Relaxed structures from a DFT study of these cases:
- a 2-atom Rh cluster on bare AlN(10-10)
- a single Rh adatom on bare AlN(10-10)
- a 3-atom Rh cluster on bare AlN(10-10)
- a 4-atom Rh cluster on bare AlN(10-10)
- a 5-atom Rh cluster on bare AlN(10-10)
- a 6-atom Rh cluster on bare AlN(10-10)

They can include metastable forms and reference structures, such as a clean host or a free molecule. Learned potentials proposed many of the starting structures, and made any amorphous part.

A slab (Al48N48Rh, net moment 1 μB), relaxed in r2SCAN+rVV10 with the first 48 atoms held:
97
Lattice="10.556 0 0 -4.6852 8.7729 0 0 0 27.4" pbc="T T F"
N 8.3 0.931 2
N 0.482 2.393 2
N 3.22 3.856 2
N 5.958 5.318 2
N -1.861 6.78 2
N 0.877 8.242 2
Al 1.306 0.851 2.201
Al 4.044 2.313 2.201
Al 6.782 3.775 2.201
Al -1.037 5.237 2.201
Al 1.701 6.699 2.201
Al 4.439 8.161 2.201
Al 6.656 0.716 2.763
N 3.024 0.928 2.84
Al -1.162 2.178 2.763
N 5.762 2.39 2.84
Al 1.576 3.64 2.763
N -2.057 3.853 2.84
Al 4.313 5.102 2.763
N 0.681 5.315 2.84
Al -3.505 6.564 2.763
N 3.419 6.777 2.84
Al -0.767 8.026 2.763
N -4.399 8.239 2.84
N 6.92 0.221 4.64
N -0.898 1.683 4.64
N 1.84 3.146 4.64
N 4.577 4.608 4.64
N -3.241 6.07 4.64
N -0.503 7.532 4.64
Al -0.01 0.019 4.68
Al 2.728 1.482 4.68
Al 5.466 2.944 4.68
Al -2.352 4.406 4.68
Al 0.386 5.868 4.68
Al 3.124 7.33 4.68
Al 5.277 0.003 5.512
N 1.644 0.218 5.535
Al 8.015 1.465 5.512
N 4.381 1.681 5.535
Al 0.197 2.927 5.512
N 7.119 3.143 5.535
Al 2.935 4.389 5.512
N -0.699 4.605 5.535
Al 5.672 5.852 5.512
N 2.039 6.067 5.535
Al -2.146 7.314 5.512
N 4.776 7.529 5.535
Al 1.362 0.735 7.343
N 8.298 0.957 7.338
Al 4.108 2.202 7.343
N 0.466 2.408 7.309
N 3.217 3.877 7.309
Al -0.985 5.117 7.333
N 5.937 5.334 7.338
Al 1.772 6.589 7.333
N -1.879 6.793 7.322
N 0.877 8.264 7.322
Al 6.847 3.66 7.357
Al 4.498 8.043 7.357
Al 6.643 0.756 8.187
N 3.016 0.942 8.191
Al -1.159 2.217 8.213
N 5.749 2.42 8.231
Al 1.562 3.665 8.155
N -2.06 3.882 8.243
Al 4.279 5.121 8.213
N 0.668 5.339 8.174
Al 7.024 6.598 8.187
N 3.396 6.796 8.243
Al -0.789 8.067 8.152
N 6.139 8.265 8.23
N 1.869 3.09 9.904
N 6.94 0.195 10.035
Al 0.389 5.862 9.972
N 7.325 6.039 10.034
N -0.497 7.521 9.987
Al 2.749 1.442 10.057
N -0.862 1.69 10.067
Al 5.479 2.92 10.114
Al -2.328 4.366 10.115
N 4.552 4.581 10.067
Al 3.143 7.288 10.115
Al -4.682 8.769 10.114
Al 5.211 0.125 10.646
Al -2.21 7.436 10.646
Al 7.968 1.585 10.676
Al 5.6 5.958 10.675
Al 0.252 3.021 10.792
Al 2.827 4.395 10.79
N -0.65 4.613 10.843
N 2.005 6.029 10.843
N 1.659 0.205 10.853
N 4.384 1.661 10.853
N 7.133 3.125 10.878
N 4.783 7.508 10.879
Rh 0.925 4.857 12.384

A slab (Al48N48Rh, net moment 1 μB), relaxed in PBEsol with the first 48 atoms held:
97
Lattice="10.556 0 0 -4.6852 8.7729 0 0 0 27.4" pbc="T T F"
N 8.3 0.931 2
N 0.482 2.393 2
N 3.22 3.856 2
N 5.958 5.318 2
N -1.861 6.78 2
N 0.877 8.242 2
Al 1.306 0.851 2.201
Al 4.044 2.313 2.201
Al 6.782 3.775 2.201
Al -1.037 5.237 2.201
Al 1.701 6.699 2.201
Al 4.439 8.161 2.201
Al 6.656 0.716 2.763
N 3.024 0.928 2.84
Al -1.162 2.178 2.763
N 5.762 2.39 2.84
Al 1.576 3.64 2.763
N -2.057 3.853 2.84
Al 4.313 5.102 2.763
N 0.681 5.315 2.84
Al -3.505 6.564 2.763
N 3.419 6.777 2.84
Al -0.767 8.026 2.763
N -4.399 8.239 2.84
N 6.92 0.221 4.64
N -0.898 1.683 4.64
N 1.84 3.146 4.64
N 4.577 4.608 4.64
N -3.241 6.07 4.64
N -0.503 7.532 4.64
Al -0.01 0.019 4.68
Al 2.728 1.482 4.68
Al 5.466 2.944 4.68
Al -2.352 4.406 4.68
Al 0.386 5.868 4.68
Al 3.124 7.33 4.68
Al 5.277 0.003 5.512
N 1.644 0.218 5.535
Al 8.015 1.465 5.512
N 4.381 1.681 5.535
Al 0.197 2.927 5.512
N 7.119 3.143 5.535
Al 2.935 4.389 5.512
N -0.699 4.605 5.535
Al 5.672 5.852 5.512
N 2.039 6.067 5.535
Al -2.146 7.314 5.512
N 4.776 7.529 5.535
Al 1.362 0.734 7.349
N 8.298 0.959 7.343
Al 4.109 2.202 7.349
N 0.464 2.408 7.312
N 3.217 3.879 7.312
Al -0.985 5.116 7.338
N 5.936 5.335 7.343
Al 1.773 6.589 7.338
N -1.88 6.793 7.326
N 0.877 8.265 7.326
Al 6.849 3.66 7.364
Al 4.497 8.041 7.365
Al 6.644 0.756 8.2
N 3.016 0.943 8.201
Al -1.157 2.215 8.228
N 5.749 2.422 8.245
Al 1.563 3.663 8.163
Al 4.279 5.119 8.228
N 0.669 5.338 8.184
Al 7.025 6.596 8.2
Al -0.789 8.066 8.16
N 6.138 8.267 8.245
N -2.058 3.885 8.261
N 3.393 6.796 8.261
N 1.872 3.085 9.912
N 6.941 0.194 10.049
Al 0.389 5.862 9.98
N 7.326 6.037 10.049
N -0.498 7.522 9.995
Al 2.752 1.437 10.069
N -0.86 1.692 10.083
Al 5.479 2.919 10.13
Al -2.329 4.363 10.136
N 4.549 4.58 10.083
Al 3.146 7.287 10.136
Al -4.681 8.768 10.13
Al 5.21 0.127 10.663
Al 7.967 1.587 10.693
Al 5.598 5.959 10.694
Al -2.211 7.438 10.663
Al 0.259 3.017 10.816
Al 2.825 4.388 10.816
N 1.656 0.212 10.888
N 4.379 1.667 10.888
N 7.127 3.13 10.915
N -0.652 4.619 10.88
N 2.001 6.036 10.88
N 4.782 7.515 10.915
Rh 0.907 4.89 12.347

A slab (Al48N48Rh, net moment 1 μB), relaxed in rev-vdW-DF2 with the first 48 atoms held:
97
Lattice="10.556 0 0 -4.6852 8.7729 0 0 0 27.4" pbc="T T F"
N 8.3 0.931 2
N 0.482 2.393 2
N 3.22 3.856 2
N 5.958 5.318 2
N -1.861 6.78 2
N 0.877 8.242 2
Al 1.306 0.851 2.201
Al 4.044 2.313 2.201
Al 6.782 3.775 2.201
Al -1.037 5.237 2.201
Al 1.701 6.699 2.201
Al 4.439 8.161 2.201
Al 6.656 0.716 2.763
N 3.024 0.928 2.84
Al -1.162 2.178 2.763
N 5.762 2.39 2.84
Al 1.576 3.64 2.763
N -2.057 3.853 2.84
Al 4.313 5.102 2.763
N 0.681 5.315 2.84
Al -3.505 6.564 2.763
N 3.419 6.777 2.84
Al -0.767 8.026 2.763
N -4.399 8.239 2.84
N 6.92 0.221 4.64
N -0.898 1.683 4.64
N 1.84 3.146 4.64
N 4.577 4.608 4.64
N -3.241 6.07 4.64
N -0.503 7.532 4.64
Al -0.01 0.019 4.68
Al 2.728 1.482 4.68
Al 5.466 2.944 4.68
Al -2.352 4.406 4.68
Al 0.386 5.868 4.68
Al 3.124 7.33 4.68
Al 5.277 0.003 5.512
N 1.644 0.218 5.535
Al 8.015 1.465 5.512
N 4.381 1.681 5.535
Al 0.197 2.927 5.512
N 7.119 3.143 5.535
Al 2.935 4.389 5.512
N -0.699 4.605 5.535
Al 5.672 5.852 5.512
N 2.039 6.067 5.535
Al -2.146 7.314 5.512
N 4.776 7.529 5.535
N 8.296 0.959 7.349
N 0.464 2.409 7.319
N 3.217 3.879 7.319
Al -0.985 5.116 7.344
N 5.936 5.336 7.349
Al 1.774 6.589 7.344
N -1.88 6.793 7.332
N 0.877 8.266 7.332
Al 1.362 0.733 7.355
Al 4.11 2.201 7.356
Al 6.848 3.659 7.37
Al 4.498 8.042 7.371
Al 6.644 0.755 8.213
N 3.015 0.945 8.215
Al -1.158 2.214 8.239
Al 1.564 3.662 8.178
Al 4.281 5.119 8.239
N 0.668 5.339 8.194
Al 7.025 6.596 8.213
Al -0.788 8.066 8.174
N 5.749 2.422 8.259
N -2.059 3.884 8.272
N 3.394 6.797 8.272
N 6.138 8.267 8.259
N 1.87 3.089 9.935
Al 0.391 5.859 9.997
N -0.497 7.52 10.014
N 6.942 0.194 10.068
Al 2.751 1.439 10.089
N -0.861 1.689 10.1
N 4.552 4.58 10.1
N 7.326 6.036 10.068
Al 5.481 2.918 10.15
Al -2.326 4.364 10.153
Al 3.144 7.285 10.154
Al -4.682 8.766 10.15
Al 5.213 0.119 10.701
Al 7.971 1.579 10.732
Al 5.602 5.952 10.732
Al -2.207 7.431 10.701
Al 0.258 3.011 10.847
Al 2.831 4.385 10.846
N 1.658 0.208 10.904
N 4.382 1.663 10.904
N 7.132 3.128 10.934
N -0.644 4.615 10.893
N 2 6.027 10.894
N 4.782 7.51 10.934
Rh 0.918 4.869 12.422

A slab (Al48N48Rh2), relaxed in r2SCAN+rVV10 with the first 48 atoms held:
98
Lattice="10.556 0 0 -4.6852 8.7729 0 0 0 27.4" pbc="T T F"
N 8.3 0.931 2
N 0.482 2.393 2
N 3.22 3.856 2
N 5.958 5.318 2
N -1.861 6.78 2
N 0.877 8.242 2
Al 1.306 0.851 2.201
Al 4.044 2.313 2.201
Al 6.782 3.775 2.201
Al -1.037 5.237 2.201
Al 1.701 6.699 2.201
Al 4.439 8.161 2.201
Al 6.656 0.716 2.763
N 3.024 0.928 2.84
Al -1.162 2.178 2.763
N 5.762 2.39 2.84
Al 1.576 3.64 2.763
N -2.057 3.853 2.84
Al 4.313 5.102 2.763
N 0.681 5.315 2.84
Al -3.505 6.564 2.763
N 3.419 6.777 2.84
Al -0.767 8.026 2.763
N -4.399 8.239 2.84
N 6.92 0.221 4.64
N -0.898 1.683 4.64
N 1.84 3.146 4.64
N 4.577 4.608 4.64
N -3.241 6.07 4.64
N -0.503 7.532 4.64
Al -0.01 0.019 4.68
Al 2.728 1.482 4.68
Al 5.466 2.944 4.68
Al -2.352 4.406 4.68
Al 0.386 5.868 4.68
Al 3.124 7.33 4.68
Al 5.277 0.003 5.512
N 1.644 0.218 5.535
Al 8.015 1.465 5.512
N 4.381 1.681 5.535
Al 0.197 2.927 5.512
N 7.119 3.143 5.535
Al 2.935 4.389 5.512
N -0.699 4.605 5.535
Al 5.672 5.852 5.512
N 2.039 6.067 5.535
Al -2.146 7.314 5.512
N 4.776 7.529 5.535
Al 1.372 0.737 7.346
N 8.285 0.947 7.323
N 0.477 2.414 7.323
Al 6.842 3.668 7.338
N 3.219 3.881 7.33
Al -0.981 5.127 7.338
N 5.949 5.337 7.306
Al 1.759 6.582 7.35
N -1.872 6.798 7.306
Al 4.496 8.043 7.347
N 0.856 8.257 7.33
Al 4.109 2.199 7.35
Al 6.64 0.732 8.181
N 3.011 0.964 8.227
Al -1.166 2.184 8.175
N 5.768 2.412 8.235
Al 1.571 3.662 8.181
N -2.056 3.852 8.223
Al 4.314 5.155 8.2
N 0.66 5.321 8.235
Al -3.539 6.629 8.17
N 3.396 6.807 8.226
Al -0.811 8.056 8.2
N -4.426 8.29 8.206
N -3.244 6.075 9.904
N 6.942 0.198 10.036
N -0.879 1.647 10.033
N 1.847 3.115 10.036
Al -2.372 4.443 10.008
N 4.588 4.586 10.008
N -0.492 7.511 10.008
Al 2.74 1.401 10.119
Al 5.433 2.916 10.068
Al 0.427 5.881 10.067
Al 3.184 7.275 10.118
Al -4.64 8.69 10.112
Al 5.21 0.103 10.66
Al 7.985 1.534 10.688
Al 0.157 2.991 10.688
Al 2.889 4.502 10.66
N 1.675 0.15 10.881
N 4.399 1.659 10.876
N 7.14 3.131 10.896
N -0.701 4.581 10.896
Al 5.706 5.879 10.889
N 2.047 6.04 10.875
Al -2.187 7.301 10.889
N 4.815 7.465 10.882
Rh 6.846 4.336 12.478
Rh -1.539 5.495 12.478

A slab (Al48N48Rh2), relaxed in PBEsol with the first 48 atoms held:
98
Lattice="10.556 0 0 -4.6852 8.7729 0 0 0 27.4" pbc="T T F"
N 8.3 0.931 2
N 0.482 2.393 2
N 3.22 3.856 2
N 5.958 5.318 2
N -1.861 6.78 2
N 0.877 8.242 2
Al 1.306 0.851 2.201
Al 4.044 2.313 2.201
Al 6.782 3.775 2.201
Al -1.037 5.237 2.201
Al 1.701 6.699 2.201
Al 4.439 8.161 2.201
Al 6.656 0.716 2.763
N 3.024 0.928 2.84
Al -1.162 2.178 2.763
N 5.762 2.39 2.84
Al 1.576 3.64 2.763
N -2.057 3.853 2.84
Al 4.313 5.102 2.763
N 0.681 5.315 2.84
Al -3.505 6.564 2.763
N 3.419 6.777 2.84
Al -0.767 8.026 2.763
N -4.399 8.239 2.84
N 6.92 0.221 4.64
N -0.898 1.683 4.64
N 1.84 3.146 4.64
N 4.577 4.608 4.64
N -3.241 6.07 4.64
N -0.503 7.532 4.64
Al -0.01 0.019 4.68
Al 2.728 1.482 4.68
Al 5.466 2.944 4.68
Al -2.352 4.406 4.68
Al 0.386 5.868 4.68
Al 3.124 7.33 4.68
Al 5.277 0.003 5.512
N 1.644 0.218 5.535
Al 8.015 1.465 5.512
N 4.381 1.681 5.535
Al 0.197 2.927 5.512
N 7.119 3.143 5.535
Al 2.935 4.389 5.512
N -0.699 4.605 5.535
Al 5.672 5.852 5.512
N 2.039 6.067 5.535
Al -2.146 7.314 5.512
N 4.776 7.529 5.535
N 8.283 0.948 7.327
N 0.478 2.416 7.327
Al 6.844 3.667 7.345
N 3.221 3.883 7.335
Al -0.982 5.125 7.345
N 5.948 5.338 7.31
N -1.872 6.799 7.31
N 0.854 8.256 7.335
Al 1.373 0.738 7.351
Al 4.111 2.198 7.357
Al 1.759 6.579 7.357
Al 4.495 8.043 7.351
Al 6.64 0.729 8.193
N 3.01 0.965 8.24
Al -1.164 2.182 8.186
Al 1.573 3.661 8.193
N -2.056 3.852 8.24
Al 4.315 5.154 8.213
Al -3.54 6.63 8.175
N 3.396 6.808 8.24
Al -0.812 8.054 8.213
N -4.428 8.293 8.217
N 5.77 2.413 8.25
N 0.658 5.321 8.25
N -3.247 6.081 9.911
N 6.941 0.196 10.048
N -0.875 1.64 10.042
N 1.849 3.114 10.048
Al -2.373 4.444 10.028
N 4.592 4.591 10.026
N -0.497 7.51 10.026
Al 2.743 1.399 10.133
Al 5.433 2.915 10.086
Al 0.428 5.879 10.086
Al 3.184 7.271 10.133
Al -4.637 8.685 10.124
Al 5.207 0.106 10.677
Al 7.991 1.525 10.713
Al 0.16 2.981 10.713
Al 2.888 4.505 10.677
N 1.674 0.156 10.912
N 4.396 1.666 10.913
N 7.141 3.126 10.933
N -0.698 4.577 10.933
Al 5.711 5.88 10.915
N 2.042 6.047 10.913
Al -2.191 7.298 10.915
N 4.812 7.469 10.912
Rh 6.863 4.332 12.477
Rh -1.544 5.479 12.477

A slab (Al48N48Rh2), relaxed in rev-vdW-DF2 with the first 48 atoms held:
98
Lattice="10.556 0 0 -4.6852 8.7729 0 0 0 27.4" pbc="T T F"
N 8.3 0.931 2
N 0.482 2.393 2
N 3.22 3.856 2
N 5.958 5.318 2
N -1.861 6.78 2
N 0.877 8.242 2
Al 1.306 0.851 2.201
Al 4.044 2.313 2.201
Al 6.782 3.775 2.201
Al -1.037 5.237 2.201
Al 1.701 6.699 2.201
Al 4.439 8.161 2.201
Al 6.656 0.716 2.763
N 3.024 0.928 2.84
Al -1.162 2.178 2.763
N 5.762 2.39 2.84
Al 1.576 3.64 2.763
N -2.057 3.853 2.84
Al 4.313 5.102 2.763
N 0.681 5.315 2.84
Al -3.505 6.564 2.763
N 3.419 6.777 2.84
Al -0.767 8.026 2.763
N -4.399 8.239 2.84
N 6.92 0.221 4.64
N -0.898 1.683 4.64
N 1.84 3.146 4.64
N 4.577 4.608 4.64
N -3.241 6.07 4.64
N -0.503 7.532 4.64
Al -0.01 0.019 4.68
Al 2.728 1.482 4.68
Al 5.466 2.944 4.68
Al -2.352 4.406 4.68
Al 0.386 5.868 4.68
Al 3.124 7.33 4.68
Al 5.277 0.003 5.512
N 1.644 0.218 5.535
Al 8.015 1.465 5.512
N 4.381 1.681 5.535
Al 0.197 2.927 5.512
N 7.119 3.143 5.535
Al 2.935 4.389 5.512
N -0.699 4.605 5.535
Al 5.672 5.852 5.512
N 2.039 6.067 5.535
Al -2.146 7.314 5.512
N 4.776 7.529 5.535
N 8.284 0.948 7.333
N 0.477 2.416 7.333
N 3.219 3.882 7.34
N 5.947 5.339 7.317
N -1.873 6.8 7.317
N 0.855 8.257 7.34
Al 1.373 0.736 7.358
Al 4.11 2.197 7.363
Al 6.843 3.667 7.35
Al -0.981 5.126 7.35
Al 1.76 6.58 7.363
Al 4.497 8.042 7.359
Al 6.641 0.73 8.205
Al -1.164 2.182 8.198
Al 1.572 3.66 8.205
N -2.057 3.852 8.247
Al 4.314 5.152 8.226
Al -3.538 6.626 8.194
Al -0.809 8.054 8.226
N -4.427 8.29 8.232
N 3.011 0.964 8.253
N 5.769 2.413 8.261
N 0.658 5.321 8.26
N 3.396 6.808 8.253
N -3.244 6.076 9.938
Al -2.371 4.441 10.04
N 4.591 4.59 10.044
N -0.496 7.51 10.043
N 6.941 0.198 10.067
N -0.878 1.645 10.062
Al 5.435 2.916 10.101
N 1.847 3.115 10.067
Al 0.426 5.878 10.101
Al -4.639 8.688 10.145
Al 2.743 1.401 10.153
Al 3.182 7.273 10.153
Al 5.211 0.1 10.714
Al 7.992 1.523 10.75
Al 0.162 2.979 10.75
Al 2.891 4.499 10.714
N 1.675 0.154 10.929
N 4.399 1.665 10.929
N 7.142 3.129 10.946
N -0.701 4.579 10.946
Al 5.71 5.876 10.947
N 2.042 6.043 10.929
Al -2.187 7.296 10.947
N 4.812 7.467 10.928
Rh 6.85 4.327 12.531
Rh -1.534 5.487 12.531

A slab (Al48N48Rh3, net moment 5 μB), relaxed in r2SCAN+rVV10 with the first 48 atoms held:
99
Lattice="10.556 0 0 -4.6852 8.7729 0 0 0 27.4" pbc="T T F"
N 8.3 0.931 2
N 0.482 2.393 2
N 3.22 3.856 2
N 5.958 5.318 2
N -1.861 6.78 2
N 0.877 8.242 2
Al 1.306 0.851 2.201
Al 4.044 2.313 2.201
Al 6.782 3.775 2.201
Al -1.037 5.237 2.201
Al 1.701 6.699 2.201
Al 4.439 8.161 2.201
Al 6.656 0.716 2.763
N 3.024 0.928 2.84
Al -1.162 2.178 2.763
N 5.762 2.39 2.84
Al 1.576 3.64 2.763
N -2.057 3.853 2.84
Al 4.313 5.102 2.763
N 0.681 5.315 2.84
Al -3.505 6.564 2.763
N 3.419 6.777 2.84
Al -0.767 8.026 2.763
N -4.399 8.239 2.84
N 6.92 0.221 4.64
N -0.898 1.683 4.64
N 1.84 3.146 4.64
N 4.577 4.608 4.64
N -3.241 6.07 4.64
N -0.503 7.532 4.64
Al -0.01 0.019 4.68
Al 2.728 1.482 4.68
Al 5.466 2.944 4.68
Al -2.352 4.406 4.68
Al 0.386 5.868 4.68
Al 3.124 7.33 4.68
Al 5.277 0.003 5.512
N 1.644 0.218 5.535
Al 8.015 1.465 5.512
N 4.381 1.681 5.535
Al 0.197 2.927 5.512
N 7.119 3.143 5.535
Al 2.935 4.389 5.512
N -0.699 4.605 5.535
Al 5.672 5.852 5.512
N 2.039 6.067 5.535
Al -2.146 7.314 5.512
N 4.776 7.529 5.535
Al 1.363 0.732 7.344
N 8.282 0.949 7.328
Al 4.111 2.2 7.344
N 0.466 2.408 7.324
N 3.219 3.877 7.324
Al -0.979 5.129 7.341
N 5.959 5.343 7.335
Al 1.758 6.587 7.338
N -1.875 6.797 7.301
Al 4.5 8.043 7.35
N 0.871 8.261 7.3
Al 6.844 3.659 7.361
Al 6.618 0.744 8.193
N 3.001 0.976 8.203
Al 9.373 2.202 8.184
N 5.739 2.418 8.246
Al 1.57 3.652 8.167
N -2.056 3.88 8.246
Al 4.312 5.126 8.185
N 0.681 5.311 8.219
Al -3.5 6.614 8.212
N 3.4 6.784 8.232
Al -0.797 8.08 8.153
N 6.138 8.269 8.226
N -0.493 7.511 9.868
N 6.933 0.202 9.998
N -0.886 1.669 10.035
N 1.855 3.129 10.025
N 4.593 4.575 10.049
Al 0.37 5.883 10.017
N -3.212 6.072 10.035
Al 2.759 1.407 10.082
Al 5.472 2.861 10.145
Al 8.18 4.389 10.099
Al 3.165 7.337 10.068
Al -4.654 8.749 10.109
Al 7.944 1.567 10.667
Al 0.156 3.014 10.683
Al 2.89 4.479 10.671
Al 5.638 5.97 10.672
Al 0.564 8.743 10.832
N 1.658 0.205 10.864
N 4.378 1.593 10.916
N 7.13 3.12 10.887
N -0.68 4.598 10.935
N 2.045 6.053 10.901
Al -2.1 7.404 10.898
N 4.785 7.505 10.87
Rh -0.972 5.926 12.581
Rh 1.225 7.012 12.577
Rh -0.814 8.56 12.83

A slab (Al48N48Rh3, net moment 3 μB), relaxed in r2SCAN+rVV10 with the first 48 atoms held:
99
Lattice="10.556 0 0 -4.6852 8.7729 0 0 0 27.4" pbc="T T F"
N 8.3 0.931 2
N 0.482 2.393 2
N 3.22 3.856 2
N 5.958 5.318 2
N -1.861 6.78 2
N 0.877 8.242 2
Al 1.306 0.851 2.201
Al 4.044 2.313 2.201
Al 6.782 3.775 2.201
Al -1.037 5.237 2.201
Al 1.701 6.699 2.201
Al 4.439 8.161 2.201
Al 6.656 0.716 2.763
N 3.024 0.928 2.84
Al -1.162 2.178 2.763
N 5.762 2.39 2.84
Al 1.576 3.64 2.763
N -2.057 3.853 2.84
Al 4.313 5.102 2.763
N 0.681 5.315 2.84
Al -3.505 6.564 2.763
N 3.419 6.777 2.84
Al -0.767 8.026 2.763
N -4.399 8.239 2.84
N 6.92 0.221 4.64
N -0.898 1.683 4.64
N 1.84 3.146 4.64
N 4.577 4.608 4.64
N -3.241 6.07 4.64
N -0.503 7.532 4.64
Al -0.01 0.019 4.68
Al 2.728 1.482 4.68
Al 5.466 2.944 4.68
Al -2.352 4.406 4.68
Al 0.386 5.868 4.68
Al 3.124 7.33 4.68
Al 5.277 0.003 5.512
N 1.644 0.218 5.535
Al 8.015 1.465 5.512
N 4.381 1.681 5.535
Al 0.197 2.927 5.512
N 7.119 3.143 5.535
Al 2.935 4.389 5.512
N -0.699 4.605 5.535
Al 5.672 5.852 5.512
N 2.039 6.067 5.535
Al -2.146 7.314 5.512
N 4.776 7.529 5.535
Al 1.364 0.73 7.344
N 8.275 0.943 7.334
Al 4.112 2.198 7.345
N 0.464 2.407 7.323
N 3.219 3.878 7.323
Al -0.977 5.131 7.338
N 5.961 5.346 7.334
Al 1.757 6.59 7.338
N -1.871 6.798 7.306
N 0.867 8.261 7.306
Al 6.846 3.66 7.351
Al 4.499 8.043 7.351
Al 6.609 0.737 8.212
N 3.001 0.971 8.199
Al 9.37 2.197 8.179
N 5.75 2.42 8.228
Al 1.568 3.654 8.163
N -2.054 3.879 8.235
Al 4.311 5.132 8.18
N 0.68 5.317 8.22
Al -3.497 6.615 8.212
N 3.396 6.789 8.235
Al -0.796 8.08 8.169
N 6.138 8.265 8.227
N -0.498 7.521 9.899
N 6.902 0.192 10.042
N 9.661 1.652 10.027
N 1.855 3.117 10.007
N 4.601 4.588 10.028
Al 0.378 5.883 10.019
N -3.207 6.069 10.044
Al 2.767 1.409 10.08
Al 5.484 2.881 10.111
Al 8.184 4.38 10.075
Al 3.156 7.333 10.075
Al -4.653 8.742 10.11
Al 7.936 1.563 10.668
Al 0.169 2.976 10.669
Al 2.909 4.442 10.669
Al 5.635 5.972 10.668
Al 5.179 0.017 10.903
N 1.661 0.204 10.868
N 4.384 1.657 10.868
N 7.137 3.126 10.879
N -0.668 4.558 10.898
N 2.059 6.018 10.899
Al -2.103 7.404 10.904
N 4.779 7.505 10.878
Rh -0.998 5.788 12.53
Rh 1.211 6.972 12.531
Rh -0.834 8.133 13.135

A slab (Al48N48Rh3, net moment 1 μB), relaxed in r2SCAN+rVV10 with the first 48 atoms held:
99
Lattice="10.556 0 0 -4.6852 8.7729 0 0 0 27.4" pbc="T T F"
N 8.3 0.931 2
N 0.482 2.393 2
N 3.22 3.856 2
N 5.958 5.318 2
N -1.861 6.78 2
N 0.877 8.242 2
Al 1.306 0.851 2.201
Al 4.044 2.313 2.201
Al 6.782 3.775 2.201
Al -1.037 5.237 2.201
Al 1.701 6.699 2.201
Al 4.439 8.161 2.201
Al 6.656 0.716 2.763
N 3.024 0.928 2.84
Al -1.162 2.178 2.763
N 5.762 2.39 2.84
Al 1.576 3.64 2.763
N -2.057 3.853 2.84
Al 4.313 5.102 2.763
N 0.681 5.315 2.84
Al -3.505 6.564 2.763
N 3.419 6.777 2.84
Al -0.767 8.026 2.763
N -4.399 8.239 2.84
N 6.92 0.221 4.64
N -0.898 1.683 4.64
N 1.84 3.146 4.64
N 4.577 4.608 4.64
N -3.241 6.07 4.64
N -0.503 7.532 4.64
Al -0.01 0.019 4.68
Al 2.728 1.482 4.68
Al 5.466 2.944 4.68
Al -2.352 4.406 4.68
Al 0.386 5.868 4.68
Al 3.124 7.33 4.68
Al 5.277 0.003 5.512
N 1.644 0.218 5.535
Al 8.015 1.465 5.512
N 4.381 1.681 5.535
Al 0.197 2.927 5.512
N 7.119 3.143 5.535
Al 2.935 4.389 5.512
N -0.699 4.605 5.535
Al 5.672 5.852 5.512
N 2.039 6.067 5.535
Al -2.146 7.314 5.512
N 4.776 7.529 5.535
N 8.289 0.95 7.314
Al 4.105 2.199 7.345
N 0.452 2.402 7.331
N 3.209 3.875 7.326
Al -0.979 5.125 7.342
N 5.966 5.347 7.331
Al 1.759 6.591 7.333
N -1.87 6.8 7.314
Al 4.5 8.051 7.342
N 0.867 8.261 7.294
Al 1.356 0.729 7.352
Al 6.854 3.666 7.352
Al 6.617 0.773 8.167
N 2.993 0.973 8.21
Al 9.355 2.192 8.219
N 5.741 2.441 8.21
Al 1.563 3.639 8.174
Al 4.321 5.112 8.174
N 0.683 5.313 8.218
Al -3.496 6.604 8.219
N 3.419 6.774 8.218
Al -0.793 8.091 8.167
N -2.053 3.884 8.255
N 6.128 8.254 8.255
N 6.913 0.215 9.907
N -0.494 7.535 9.908
N 1.853 3.103 10.037
N 4.606 4.573 10.037
Al 0.361 5.891 10
Al 3.118 7.363 10
Al 0.061 0.012 10.116
Al 2.783 1.379 10.116
N -0.888 1.661 10.053
Al 5.521 2.841 10.116
Al 8.171 4.343 10.116
N -3.228 6.049 10.053
Al 0.152 3 10.7
Al 2.912 4.432 10.668
Al 5.637 5.93 10.7
Al 5.274 0.009 10.835
N 2.059 6.028 10.823
N 1.684 0.149 10.895
Al 7.953 1.44 10.9
N 4.419 1.61 10.87
N 7.155 3.07 10.895
N -0.671 4.606 10.931
Al -2.09 7.351 10.901
N 4.76 7.507 10.931
Rh 1.512 7.051 12.449
Rh -0.716 5.925 12.491
Rh 3.686 8.276 12.492
